Relaxed point defects in CuHg2GaTe4 (I-4)

Each is one defect in a periodic cell, named by the atoms that it adds and removes. Nearby atoms may have rearranged, and its site needn't be the most stable one. Unless it was free, the lattice is the bulk crystal's, which may come from another functional.

Cu in place of one Te atom (Cu7Ga6Hg12Te23, charge -3), relaxed in r2SCAN:
48
Lattice="3.1633 -9.4898 -6.2178 3.1633 9.4898 -6.2178 9.4898 -3.1633 6.2178" pbc="T T T"
Hg 6.263 -3.314 -9.411
Ga 9.464 0.011 -9.252
Te 8.154 -4.69 -7.828
Te 4.571 -1.627 -7.814
Te 4.619 4.828 -7.796
Te 10.904 -1.636 -7.748
Te 8.106 1.617 -7.666
Hg 6.423 -6.229 -6.266
Cu 3.223 -3.165 -6.246
Cu 9.484 -3.182 -6.21
Hg 6.291 -0.091 -6.133
Te 4.608 1.888 -5.019
Te 11.197 -4.63 -4.92
Te 14.318 -1.796 -4.752
Te 11.176 1.853 -4.751
Te 4.772 -4.494 -4.668
Te 8.077 -1.681 -4.691
Te 4.737 8.12 -4.698
Te 7.897 -8.05 -4.558
Te 7.927 4.428 -4.643
Hg 3.218 0.177 -3.283
Ga 12.634 -3.205 -3.202
Ga 6.455 -3.035 -3.178
Hg 3.187 -6.334 -3.112
Hg 9.627 -6.15 -3.139
Ga 6.28 2.766 -3.021
Hg 9.555 6.062 -2.969
Hg 9.153 0.868 -2.716
Te 11.2 -1.459 -1.898
Cu 6.751 0.84 -1.794
Te 11.355 -7.892 -1.563
Te 5.171 -1.263 -1.588
Te 7.733 -4.696 -1.536
Te 1.459 1.552 -1.481
Te 11.253 4.534 -1.357
Cu 12.502 0.055 -0.28
Hg 9.651 -3.014 -0.187
Hg 9.512 -9.469 -0.036
Cu 6.4 -6.28 -0.004
Hg 3.29 -3.151 0.123
Hg 8.16 1.915 0.09
Cu 6.367 -0.072 0.448
Te 10.986 1.406 1.334
Te 11.176 -4.865 1.438
Te 7.98 -1.567 1.685
Ga 9.543 -6.186 3.059
Ga 9.632 -0.008 3.089
Cu 9.494 -3.225 6.145

Cu in place of one Te atom (Cu7Ga6Hg12Te23, charge -2, atomic moments summing to 0.7 μB), relaxed in r2SCAN:
48
Lattice="3.1633 -9.4898 -6.2178 3.1633 9.4898 -6.2178 9.4898 -3.1633 6.2178" pbc="T T T"
Hg 6.296 -3.29 -9.352
Ga 9.498 0.016 -9.259
Te 8.195 -4.787 -7.84
Te 4.531 -1.6 -7.813
Te 4.621 4.814 -7.799
Te 10.907 -1.636 -7.743
Te 8.124 1.621 -7.68
Hg 6.397 -6.248 -6.252
Cu 9.52 -3.255 -6.258
Cu 3.206 -3.131 -6.227
Hg 6.281 -0.068 -6.178
Hg 6.35 6.326 -6.063
Te 4.632 1.875 -4.967
Te 11.204 -4.631 -4.893
Te 8.043 -1.762 -4.789
Te 4.772 -4.476 -4.68
Te 14.306 -1.783 -4.719
Te 11.152 1.852 -4.735
Te 7.961 4.489 -4.678
Te 4.72 8.146 -4.674
Te 7.926 -8.036 -4.569
Ga 12.589 -3.154 -3.188
Ga 6.442 -3.03 -3.164
Hg 3.204 0.164 -3.237
Hg 3.223 -6.32 -3.129
Hg 9.626 -6.147 -3.131
Hg 9.02 0.699 -3.064
Ga 6.407 2.796 -3.127
Hg 9.584 6.101 -2.939
Te 11.173 -1.405 -1.809
Cu 6.797 0.855 -1.824
Te 5.179 -1.254 -1.576
Te 11.338 -7.876 -1.533
Te 7.744 -4.685 -1.538
Te 1.43 1.542 -1.458
Te 11.211 4.519 -1.32
Cu 12.536 0.084 -0.222
Hg 9.628 -3.023 -0.145
Cu 12.615 6.259 -0.061
Hg 9.525 -9.491 -0.032
Cu 6.407 -6.273 -0.015
Hg 8.271 1.881 0.039
Cu 6.396 -0.043 0.408
Te 11.02 1.404 1.404
Te 11.151 -4.862 1.476
Te 7.97 -1.543 1.694
Ga 9.516 -6.18 3.102
Ga 9.615 -0.007 3.119

Cu in place of one Ga atom (Cu7Ga5Hg12Te24, charge -2), relaxed in r2SCAN:
48
Lattice="3.1633 -9.4898 -6.2178 3.1633 9.4898 -6.2178 9.4898 -3.1633 6.2178" pbc="T T T"
Hg 6.314 3.159 -9.293
Hg 6.407 -3.212 -9.226
Te 8.21 -4.749 -7.776
Te 10.872 -1.626 -7.752
Te 4.537 -1.615 -7.744
Te 8.111 1.592 -7.713
Te 4.535 4.736 -7.707
Hg 6.384 -6.226 -6.312
Cu 3.16 -3.168 -6.213
Cu 9.458 -3.158 -6.225
Hg 12.615 0.007 -6.234
Cu 3.169 3.138 -6.2
Cu 3.17 9.482 -6.209
Hg 6.215 0.05 -6.146
Te 7.924 -8.116 -4.729
Te 4.709 -4.55 -4.688
Te 11.067 -4.54 -4.747
Te 7.921 -1.77 -4.714
Te 14.254 -1.785 -4.705
Te 11.019 1.768 -4.683
Te 4.763 1.879 -4.66
Te 7.902 4.456 -4.672
Te 4.73 8.096 -4.705
Hg 9.488 -6.31 -3.165
Hg 3.213 0.078 -3.223
Hg 9.452 6.24 -3.213
Ga 6.325 -9.482 -3.112
Ga 12.638 -3.177 -3.112
Ga 6.32 -3.136 -3.113
Cu 6.341 3.164 -3.112
Ga 12.636 3.158 -3.099
Hg 9.375 0.03 -3.004
Te 11.268 -7.88 -1.526
Te 7.71 -4.77 -1.536
Te 4.945 -1.529 -1.528
Te 11.28 -1.543 -1.536
Te 1.394 1.551 -1.501
Te 7.614 1.591 -1.538
Te 11.265 4.763 -1.502
Hg 9.453 3.042 -0.073
Cu 6.327 -6.303 0.007
Hg 9.498 -3.156 -0.023
Cu 6.367 -0.01 0.01
Hg 3.269 -3.211 0.054
Te 11.087 -4.955 1.523
Te 7.901 -1.393 1.539
Te 11.125 1.385 1.54
Ga 9.519 -0.004 3.118

Cu in place of one Ga atom (Cu7Ga5Hg12Te24, charge -1, atomic moments summing to 0.8 μB), relaxed in r2SCAN:
48
Lattice="3.1633 -9.4898 -6.2178 3.1633 9.4898 -6.2178 9.4898 -3.1633 6.2178" pbc="T T T"
Ga 9.485 0.002 -9.327
Hg 6.316 3.164 -9.287
Hg 6.405 -3.208 -9.239
Te 8.214 -4.752 -7.757
Te 4.539 -1.619 -7.741
Te 10.871 -1.63 -7.747
Te 8.112 1.596 -7.71
Te 4.535 4.735 -7.702
Hg 6.377 -6.236 -6.304
Cu 3.16 -3.164 -6.212
Cu 9.47 -3.162 -6.213
Hg 12.62 0.002 -6.241
Hg 6.221 0.052 -6.171
Cu 3.168 3.136 -6.201
Cu 3.172 9.479 -6.206
Te 7.919 -8.12 -4.719
Te 4.705 -4.554 -4.694
Te 11.07 -4.547 -4.732
Te 7.919 -1.767 -4.72
Te 14.265 -1.778 -4.704
Te 11.015 1.773 -4.685
Te 4.754 1.867 -4.651
Te 7.902 4.465 -4.664
Te 4.73 8.086 -4.705
Hg 9.488 -6.319 -3.158
Hg 3.197 0.073 -3.207
Hg 9.454 6.248 -3.204
Ga 12.65 -3.17 -3.122
Ga 6.321 -3.145 -3.119
Cu 6.338 3.169 -3.114
Ga 12.641 3.162 -3.104
Hg 9.385 0.033 -3.03
Te 11.269 -7.879 -1.522
Te 7.707 -4.775 -1.536
Te 4.95 -1.528 -1.532
Te 11.277 -1.543 -1.533
Te 1.391 1.549 -1.498
Te 7.608 1.592 -1.527
Te 11.27 4.768 -1.504
Hg 9.461 3.058 -0.081
Cu 6.325 -6.298 0.008
Hg 3.27 -3.202 0.03
Hg 9.492 -3.16 -0.031
Cu 6.36 -0.004 0.013
Te 11.09 -4.95 1.519
Te 7.895 -1.392 1.532
Te 11.128 1.381 1.539
Ga 9.511 -0.005 3.116

Hg in place of one Te atom (Cu6Ga6Hg13Te23, charge +2), loosely relaxed in r2SCAN:
48
Lattice="3.1633 -9.4898 -6.2178 3.1633 9.4898 -6.2178 9.4898 -3.1633 6.2178" pbc="T T T"
Hg 6.369 -3.161 -9.264
Te 8.108 1.63 -7.768
Te 4.536 4.707 -7.765
Te 8.153 -4.77 -7.703
Te 4.523 -1.626 -7.735
Te 10.836 -1.598 -7.747
Hg 6.271 -6.342 -6.256
Hg 6.303 0.039 -6.322
Cu 3.166 -3.169 -6.209
Cu 9.484 -3.155 -6.226
Hg 6.228 6.326 -6.196
Te 4.667 1.768 -4.763
Te 7.916 -8.101 -4.731
Te 4.718 -4.553 -4.728
Te 10.996 -4.54 -4.687
Te 7.877 -1.783 -4.746
Te 14.245 -1.786 -4.729
Te 11.017 1.806 -4.733
Te 7.935 4.541 -4.74
Te 4.673 8.121 -4.705
Hg 9.702 -0.208 -3.335
Hg 3.156 -6.332 -3.16
Ga 6.232 3.23 -3.25
Ga 6.303 -9.485 -3.128
Hg 9.485 -6.389 -3.099
Ga 6.321 -3.2 -3.118
Ga 12.665 -3.166 -3.125
Hg 3.108 0.011 -3.144
Ga 12.644 3.149 -3.115
Hg 7.315 1.18 -1.79
Te 4.9 -1.589 -1.568
Te 11.247 4.821 -1.611
Te 11.274 -7.88 -1.498
Te 7.702 -4.802 -1.541
Te 11.262 -1.6 -1.485
Te 1.354 1.536 -1.527
Cu 12.635 0.01 -0.075
Hg 9.477 -9.508 -0.038
Cu 6.301 -6.312 -0.03
Hg 9.477 -3.259 -0.024
Cu 12.613 6.314 -0.03
Cu 6.129 -0.262 0.173
Hg 9.846 3.442 0.351
Te 11.092 -4.98 1.507
Te 7.949 -1.386 1.47
Te 11.158 1.33 1.548
Hg 6.256 -3.078 3.041
Ga 9.473 0.016 3.131

Hg in place of one Te atom (Cu6Ga6Hg13Te23, charge -2), loosely relaxed in r2SCAN:
48
Lattice="3.1633 -9.4898 -6.2178 3.1633 9.4898 -6.2178 9.4898 -3.1633 6.2178" pbc="T T T"
Hg 6.283 -3.039 -9.282
Ga 9.458 0.005 -9.251
Te 8.127 -4.596 -7.794
Te 4.591 4.775 -7.812
Te 10.895 -1.635 -7.734
Te 4.488 -1.535 -7.745
Te 8.085 1.606 -7.677
Hg 6.415 -6.271 -6.321
Cu 3.21 -3.173 -6.215
Cu 9.489 -3.143 -6.146
Hg 6.394 -0.157 -6.117
Te 4.649 1.77 -4.961
Te 11.204 -4.591 -4.867
Te 11.22 1.818 -4.812
Te 4.792 -4.528 -4.707
Te 14.311 -1.815 -4.731
Te 7.954 4.483 -4.682
Te 4.77 8.093 -4.714
Te 7.901 -8.08 -4.58
Te 8.111 -1.67 -4.561
Hg 9.634 -6.2 -3.185
Ga 6.446 -3.115 -3.159
Ga 12.573 -3.103 -3.16
Hg 3.237 0.083 -3.167
Ga 6.181 3.052 -3.233
Hg 3.2 -6.335 -3.149
Hg 9.576 6.172 -2.983
Hg 9.068 1.102 -2.831
Te 11.137 -1.379 -1.82
Te 11.367 -7.881 -1.571
Te 7.748 -4.763 -1.544
Te 5.037 -1.502 -1.527
Te 1.428 1.498 -1.458
Te 11.224 4.543 -1.388
Hg 6.695 1.664 -1.162
Hg 9.667 -3.102 -0.201
Cu 12.6 -0.013 -0.243
Hg 9.573 -9.508 -0.079
Cu 6.395 -6.331 -0.01
Hg 3.254 -3.202 0.001
Hg 9.14 2.247 -0.008
Cu 12.635 6.21 -0.036
Cu 6.155 -0.314 0.448
Te 11.175 -4.881 1.478
Te 8.01 -1.529 1.616
Te 11.292 1.28 1.591
Ga 9.52 -6.227 3.046
Ga 9.614 -0.034 3.134

Hg in place of one Te atom (Cu6Ga6Hg13Te23, charge -4), relaxed in r2SCAN:
48
Lattice="3.1633 -9.4898 -6.2178 3.1633 9.4898 -6.2178 9.4898 -3.1633 6.2178" pbc="T T T"
Hg 6.244 -3.194 -9.422
Hg 6.344 3.146 -9.279
Ga 9.496 0.067 -9.161
Te 8.185 -4.499 -7.851
Te 4.529 -1.612 -7.755
Te 4.518 4.722 -7.762
Te 10.943 -1.605 -7.653
Te 8.046 1.625 -7.565
Hg 6.549 -6.22 -6.408
Cu 3.22 -3.222 -6.234
Hg 6.338 6.296 -6.228
Cu 3.304 -9.425 -6.144
Cu 9.533 -3.147 -6.119
Hg 6.25 -0.104 -6.086
Te 4.651 1.887 -4.888
Te 11.207 -4.587 -4.802
Te 7.906 -8.192 -4.672
Te 4.765 -4.643 -4.73
Te 14.285 -1.797 -4.669
Te 11.142 1.843 -4.672
Te 8.002 4.63 -4.667
Te 7.95 -1.801 -4.649
Te 4.801 8.132 -4.628
Hg 9.595 -6.296 -3.282
Ga 6.373 -3.227 -3.167
Hg 3.299 0.103 -3.186
Ga 12.575 -3.147 -3.08
Ga 6.397 3.066 -3.11
Hg 9.623 6.194 -2.889
Hg 8.943 0.622 -2.805
Te 11.155 -1.44 -1.743
Te 11.332 -7.905 -1.573
Te 7.743 -4.847 -1.573
Te 4.966 -1.617 -1.555
Te 1.497 1.578 -1.494
Te 11.513 4.715 -1.381
Hg 6.766 1.493 -1.152
Hg 9.169 2.864 -0.689
Hg 9.602 -3.151 -0.203
Cu 12.493 0.001 -0.119
Hg 9.533 -9.418 0.046
Cu 6.371 -6.287 0.066
Cu 6.183 -0.423 0.351
Te 11.015 1.429 1.419
Te 11.219 -4.896 1.457
Te 7.989 -1.562 1.612
Ga 9.596 -6.228 3.048
Ga 9.606 -0.008 3.082

Hg in place of one Te atom (Cu6Ga6Hg13Te23, charge -1, atomic moments summing to 0.6 μB), relaxed in r2SCAN:
48
Lattice="3.1633 -9.4898 -6.2178 3.1633 9.4898 -6.2178 9.4898 -3.1633 6.2178" pbc="T T T"
Hg 6.344 -3.169 -9.286
Ga 9.44 0.015 -9.293
Hg 6.305 3.177 -9.307
Te 4.46 4.743 -7.787
Te 8.168 -4.685 -7.74
Te 4.559 -1.618 -7.741
Te 10.823 -1.626 -7.729
Te 8.05 1.591 -7.702
Hg 6.347 -6.276 -6.317
Cu 3.198 -9.49 -6.198
Cu 3.195 -3.195 -6.242
Hg 12.611 -0.032 -6.237
Cu 9.409 -3.113 -6.121
Hg 6.395 -0.149 -6.079
Te 11.087 -4.658 -4.862
Te 4.674 1.799 -4.89
Te 11.076 1.851 -4.769
Te 7.885 -8.132 -4.696
Te 4.735 -4.562 -4.71
Te 14.27 -1.789 -4.727
Te 7.918 4.549 -4.738
Te 4.725 8.087 -4.701
Te 8.101 -1.646 -4.475
Hg 9.534 -6.354 -3.161
Ga 12.669 -3.247 -3.193
Ga 6.401 -3.149 -3.187
Hg 3.227 0.082 -3.189
Ga 6.284 3.072 -3.183
Hg 9.463 6.303 -3.111
Hg 9.945 1.094 -2.171
Te 11.184 -1.612 -1.746
Te 7.709 -4.815 -1.582
Te 4.939 -1.583 -1.579
Te 11.278 -7.915 -1.516
Te 1.415 1.526 -1.517
Te 11.333 4.821 -1.54
Hg 7.116 1.415 -1.371
Cu 12.508 -0.069 -0.171
Hg 3.138 -3.192 -0.056
Hg 9.536 -3.2 -0.128
Hg 9.52 2.965 -0.121
Cu 6.302 -6.305 -0.037
Cu 6.133 -0.304 0.257
Te 11.177 -4.903 1.454
Te 7.957 -1.458 1.525
Te 11.177 1.309 1.577
Ga 9.521 -6.223 3.003
Ga 9.521 -0.015 3.128

Hg in place of one Te atom (Cu6Ga6Hg13Te23, charge -3, atomic moments summing to 0.6 μB), relaxed in r2SCAN:
48
Lattice="3.1633 -9.4898 -6.2178 3.1633 9.4898 -6.2178 9.4898 -3.1633 6.2178" pbc="T T T"
Hg 6.313 -3.153 -9.283
Ga 9.442 0.019 -9.172
Te 8.198 -4.62 -7.804
Te 4.497 -1.576 -7.771
Te 4.541 4.759 -7.784
Te 10.897 -1.636 -7.678
Te 8.048 1.615 -7.605
Hg 6.474 -6.255 -6.338
Cu 3.219 -3.186 -6.223
Cu 3.217 9.443 -6.177
Cu 9.49 -3.175 -6.117
Hg 6.307 -0.165 -6.101
Te 4.644 1.804 -4.937
Te 11.209 -4.611 -4.842
Te 11.214 1.831 -4.776
Te 4.778 -4.571 -4.711
Te 14.3 -1.814 -4.683
Te 7.975 4.569 -4.703
Te 4.778 8.092 -4.652
Te 7.866 -8.15 -4.574
Te 8.046 -1.724 -4.584
Hg 9.61 -6.253 -3.222
Ga 6.413 -3.163 -3.154
Hg 3.26 0.108 -3.161
Ga 6.383 2.925 -3.21
Hg 3.184 -6.322 -3.092
Ga 12.544 -3.116 -3.128
Hg 8.842 1.057 -3.03
Hg 9.571 6.208 -2.97
Te 11.098 -1.375 -1.821
Te 11.36 -7.893 -1.57
Te 7.755 -4.795 -1.554
Te 5.005 -1.541 -1.543
Te 1.45 1.529 -1.456
Te 11.358 4.658 -1.416
Hg 6.755 1.632 -1.003
Hg 9.337 2.556 -0.41
Hg 9.646 -3.107 -0.204
Cu 12.536 -0.028 -0.21
Hg 9.578 -9.5 -0.043
Cu 6.384 -6.302 0.02
Hg 3.215 -3.174 -0.026
Cu 6.123 -0.372 0.434
Te 11.2 -4.874 1.467
Te 11.201 1.332 1.54
Te 8 -1.522 1.606
Ga 9.558 -6.225 3.031
Ga 9.618 -0.022 3.112

Hg in place of one Ga atom (Cu6Ga5Hg13Te24, charge -1), loosely relaxed in r2SCAN:
48
Lattice="3.1633 -9.4898 -6.2178 3.1633 9.4898 -6.2178 9.4898 -3.1633 6.2178" pbc="T T T"
Cu 6.332 -0.004 -12.423
Hg 6.354 -3.168 -9.282
Ga 9.49 0.002 -9.323
Hg 6.303 3.165 -9.298
Te 4.509 -1.629 -7.756
Te 10.874 -1.618 -7.738
Te 8.115 1.602 -7.727
Te 4.521 4.731 -7.717
Te 8.056 -4.614 -7.611
Hg 6.318 -6.292 -6.224
Cu 9.493 -3.103 -6.163
Hg 6.275 -0.01 -6.246
Te 4.613 1.718 -4.827
Te 8.043 4.611 -4.833
Te 7.931 -8.123 -4.709
Te 4.691 -4.54 -4.67
Te 11.071 -4.529 -4.73
Te 14.263 -1.783 -4.702
Te 7.912 -1.745 -4.695
Te 11.029 1.769 -4.706
Te 4.724 8.105 -4.7
Hg 9.519 -6.326 -3.165
Hg 3.151 0.007 -3.177
Ga 12.652 -3.165 -3.113
Ga 6.318 -3.138 -3.112
Hg 9.432 0.023 -3.073
Hg 6.325 3.167 -3.125
Ga 12.626 3.151 -3.104
Hg 9.487 6.289 -3.133
Te 7.743 -4.765 -1.574
Te 11.25 -1.564 -1.563
Te 11.277 -7.886 -1.519
Te 4.954 -1.513 -1.536
Te 1.395 1.541 -1.496
Te 11.278 4.766 -1.499
Te 7.763 1.469 -1.377
Cu 6.391 -6.325 -0.063
Cu 12.592 -0.007 -0.052
Hg 9.477 -9.491 -0.015
Cu 12.644 -6.337 0.009
Hg 9.491 -3.165 -0.014
Hg 3.196 -3.145 -0.021
Hg 9.515 3.121 0.004
Cu 6.345 -0.066 0.076
Te 11.067 -4.978 1.511
Te 11.139 1.373 1.548
Te 7.926 -1.408 1.569
Ga 9.529 0.002 3.133

Ga in place of one Te atom (Cu6Ga7Hg12Te23, charge +3), relaxed in r2SCAN:
48
Lattice="3.1633 -9.4898 -6.2178 3.1633 9.4898 -6.2178 9.4898 -3.1633 6.2178" pbc="T T T"
Hg 6.39 -3.125 -9.264
Te 8.161 -4.732 -7.699
Te 4.538 -1.61 -7.718
Te 10.863 -1.571 -7.736
Te 8.156 1.638 -7.727
Te 4.573 4.736 -7.748
Hg 6.28 -6.279 -6.278
Hg 6.345 0.006 -6.294
Cu 9.531 -3.153 -6.225
Cu 3.185 -3.149 -6.202
Hg 6.249 6.323 -6.121
Te 7.958 -8.05 -4.764
Te 4.698 1.77 -4.754
Te 4.712 -4.542 -4.706
Te 11.024 -4.531 -4.669
Te 7.957 -1.757 -4.703
Te 14.284 -1.757 -4.701
Te 10.995 1.763 -4.662
Te 7.922 4.497 -4.673
Te 4.704 8.163 -4.691
Hg 3.069 0.051 -3.191
Ga 6.35 -9.442 -3.129
Hg 9.484 -6.353 -3.067
Hg 3.201 -6.335 -3.101
Ga 6.351 -3.189 -3.143
Ga 12.693 -3.142 -3.125
Ga 6.282 3.106 -3.108
Hg 9.509 -0.013 -3.047
Ga 7.282 0.937 -1.802
Te 4.93 -1.532 -1.611
Te 11.283 4.856 -1.605
Te 11.269 -7.853 -1.478
Te 7.705 -4.782 -1.508
Te 11.301 -1.558 -1.487
Te 1.366 1.567 -1.522
Hg 9.519 -3.202 -0.064
Cu 12.671 0.045 -0.053
Hg 9.493 -9.499 -0.013
Cu 6.337 -6.301 0.036
Cu 6.201 -0.18 0.091
Hg 9.902 3.482 0.359
Te 11.086 -4.969 1.495
Te 7.941 -1.375 1.475
Te 11.178 1.348 1.578
Hg 6.242 -3.098 3.046
Ga 9.488 -6.331 3.095
Ga 9.462 0.041 3.141
Cu 9.48 -3.145 6.2

Ga in place of one Te atom (Cu6Ga7Hg12Te23, charge -1), relaxed in r2SCAN:
48
Lattice="3.1633 -9.4898 -6.2178 3.1633 9.4898 -6.2178 9.4898 -3.1633 6.2178" pbc="T T T"
Hg 6.323 -3.121 -9.339
Hg 6.33 3.138 -9.302
Te 8.13 -4.676 -7.805
Te 10.934 -1.576 -7.787
Te 4.546 -1.6 -7.724
Te 8.165 1.612 -7.724
Te 4.577 4.77 -7.735
Hg 6.34 -6.238 -6.306
Cu 9.571 -3.178 -6.304
Cu 3.162 -3.168 -6.209
Hg 6.339 -0.021 -6.187
Hg 12.608 0.077 -6.158
Cu 9.542 3.16 -6.162
Hg 6.39 6.314 -6.143
Te 7.96 -1.867 -4.803
Te 4.702 1.805 -4.793
Te 8.001 -8.006 -4.741
Te 4.706 -4.555 -4.691
Te 11.123 -4.458 -4.71
Te 14.282 -1.768 -4.721
Te 4.752 8.154 -4.725
Te 10.953 1.713 -4.577
Te 7.933 4.48 -4.649
Ga 6.365 -3.164 -3.159
Hg 3.144 0.063 -3.208
Ga 6.382 -9.448 -3.143
Hg 9.571 -6.197 -3.126
Ga 12.692 -3.123 -3.086
Ga 12.588 3.173 -3.094
Ga 6.296 2.986 -3.001
Hg 9.089 -0.09 -2.799
Te 4.995 -1.495 -1.584
Te 11.333 -1.491 -1.57
Ga 7.617 1.503 -1.559
Te 11.271 -7.866 -1.519
Te 7.709 -4.755 -1.494
Te 1.382 1.556 -1.513
Te 11.19 4.679 -1.431
Hg 9.613 -3.15 -0.113
Hg 9.095 2.868 -0.051
Cu 12.656 0.07 -0.019
Cu 12.626 6.304 -0.039
Cu 6.281 -0.124 0.108
Te 11.076 -4.965 1.524
Te 7.991 -1.379 1.498
Te 11.126 1.432 1.518
Hg 6.407 -3.211 3.081
Ga 9.556 0.055 3.115

Ga in place of one Te atom (Cu6Ga7Hg12Te23, charge -3), relaxed in r2SCAN:
48
Lattice="3.1633 -9.4898 -6.2178 3.1633 9.4898 -6.2178 9.4898 -3.1633 6.2178" pbc="T T T"
Hg 6.301 -3.199 -9.366
Ga 9.494 0.067 -9.253
Hg 6.312 3.154 -9.288
Te 8.167 -4.635 -7.792
Te 4.552 -1.602 -7.733
Te 10.901 -1.599 -7.717
Te 4.518 4.738 -7.728
Te 8.074 1.621 -7.633
Hg 6.436 -6.248 -6.314
Cu 3.23 -9.454 -6.16
Cu 3.179 -3.183 -6.228
Cu 9.529 -3.167 -6.181
Cu 9.51 3.193 -6.151
Hg 6.265 -0.041 -6.085
Te 7.939 -8.125 -4.691
Te 4.721 -4.582 -4.698
Te 11.166 -4.525 -4.74
Te 7.951 -1.813 -4.7
Te 14.259 -1.777 -4.686
Te 4.707 1.878 -4.741
Te 4.77 8.127 -4.662
Te 11.045 1.788 -4.64
Te 7.928 4.552 -4.645
Hg 9.561 -6.251 -3.213
Hg 3.207 0.074 -3.182
Ga 6.35 -3.169 -3.144
Ga 12.617 -3.136 -3.056
Hg 9.568 6.237 -3.049
Ga 6.458 2.978 -2.942
Hg 9.047 0.34 -2.786
Te 11.257 -1.458 -1.608
Te 11.29 -7.89 -1.543
Te 7.71 -4.792 -1.531
Te 4.956 -1.553 -1.539
Te 1.42 1.58 -1.499
Te 11.381 4.753 -1.431
Ga 7.32 1.429 -1.27
Hg 9.185 2.977 -0.541
Hg 9.555 -3.109 -0.133
Hg 9.463 -9.424 0.03
Hg 3.21 -3.181 -0.012
Cu 12.582 0.028 0.007
Cu 6.293 -0.125 0.124
Te 11.132 -4.918 1.486
Te 11.032 1.458 1.461
Te 7.918 -1.444 1.562
Ga 9.508 -6.274 3.083
Ga 9.559 0.023 3.083

Ga in place of one Te atom (Cu6Ga7Hg12Te23, charge +2, atomic moments summing to 0.7 μB), relaxed in r2SCAN:
48
Lattice="3.1633 -9.4898 -6.2178 3.1633 9.4898 -6.2178 9.4898 -3.1633 6.2178" pbc="T T T"
Hg 6.384 -3.116 -9.289
Te 8.14 -4.707 -7.73
Te 4.538 -1.619 -7.731
Te 10.872 -1.567 -7.747
Te 8.159 1.636 -7.734
Te 4.577 4.746 -7.744
Hg 6.293 -6.263 -6.291
Hg 6.331 0.007 -6.288
Cu 3.175 -3.154 -6.205
Cu 9.516 -3.146 -6.246
Hg 12.633 0.013 -6.203
Hg 6.287 6.309 -6.102
Te 7.958 -8.048 -4.777
Te 4.72 1.789 -4.763
Te 4.71 -4.544 -4.709
Te 11.018 -4.526 -4.689
Te 7.957 -1.758 -4.716
Te 14.274 -1.761 -4.71
Te 7.912 4.472 -4.664
Te 4.714 8.168 -4.713
Te 10.977 1.755 -4.638
Ga 6.35 -3.174 -3.154
Hg 3.103 0.065 -3.224
Ga 6.353 -9.444 -3.137
Hg 3.194 -6.337 -3.105
Hg 9.476 -6.344 -3.079
Ga 12.685 -3.149 -3.122
Ga 12.646 3.15 -3.118
Hg 9.443 -0.002 -2.956
Ga 6.31 3.038 -3.011
Ga 7.329 0.999 -1.76
Te 4.937 -1.522 -1.609
Te 11.277 4.844 -1.596
Te 11.258 -7.853 -1.484
Te 7.7 -4.769 -1.51
Te 11.316 -1.564 -1.503
Te 1.379 1.565 -1.532
Hg 9.531 -3.195 -0.067
Cu 12.68 0.035 -0.058
Cu 6.348 -6.302 0.037
Cu 6.219 -0.176 0.089
Hg 9.886 3.456 0.364
Te 11.081 -4.968 1.5
Te 7.939 -1.385 1.484
Te 11.167 1.329 1.567
Hg 6.236 -3.122 3.032
Ga 9.457 0.03 3.147
Cu 9.479 -3.138 6.191

Ga in place of one Te atom (Cu6Ga7Hg12Te23, charge -2, atomic moments summing to 0.6 μB), loosely relaxed in r2SCAN:
48
Lattice="3.1633 -9.4898 -6.2178 3.1633 9.4898 -6.2178 9.4898 -3.1633 6.2178" pbc="T T T"
Cu 6.355 -0.019 -12.402
Hg 6.321 -3.175 -9.311
Ga 9.466 0.037 -9.252
Hg 6.324 3.156 -9.295
Te 8.151 -4.685 -7.766
Te 4.536 -1.601 -7.735
Te 10.886 -1.614 -7.727
Te 4.541 4.753 -7.732
Te 8.081 1.612 -7.643
Hg 6.382 -6.256 -6.277
Cu 3.178 -3.17 -6.214
Cu 9.497 -3.174 -6.192
Hg 6.305 -0.098 -6.11
Te 11.151 -4.522 -4.756
Te 4.681 1.801 -4.783
Te 4.722 -4.549 -4.683
Te 8.009 -1.776 -4.663
Te 14.277 -1.793 -4.685
Te 11.106 1.794 -4.713
Te 4.756 8.105 -4.671
Te 7.907 -8.082 -4.637
Te 7.922 4.486 -4.622
Hg 9.571 -6.224 -3.176
Hg 3.174 0.05 -3.152
Ga 6.379 -3.141 -3.147
Ga 12.611 -3.127 -3.071
Ga 6.333 2.932 -3.002
Hg 9.097 0.568 -2.883
Te 11.234 -1.427 -1.656
Te 11.303 -7.876 -1.545
Te 7.712 -4.768 -1.52
Te 4.974 -1.53 -1.528
Te 1.397 1.56 -1.486
Te 11.293 4.729 -1.456
Ga 7.33 1.476 -1.267
Hg 9.256 2.851 -0.334
Hg 9.583 -3.098 -0.153
Hg 9.513 -9.481 -0.01
Cu 6.352 -6.295 0.049
Hg 3.223 -3.197 0.028
Cu 12.605 0.011 -0.043
Cu 6.237 -0.075 0.157
Te 11.116 -4.907 1.484
Te 7.943 -1.397 1.522
Te 11.123 1.414 1.508
Ga 9.502 -6.27 3.081
Hg 6.389 -3.207 3.115
Ga 9.565 0.029 3.097
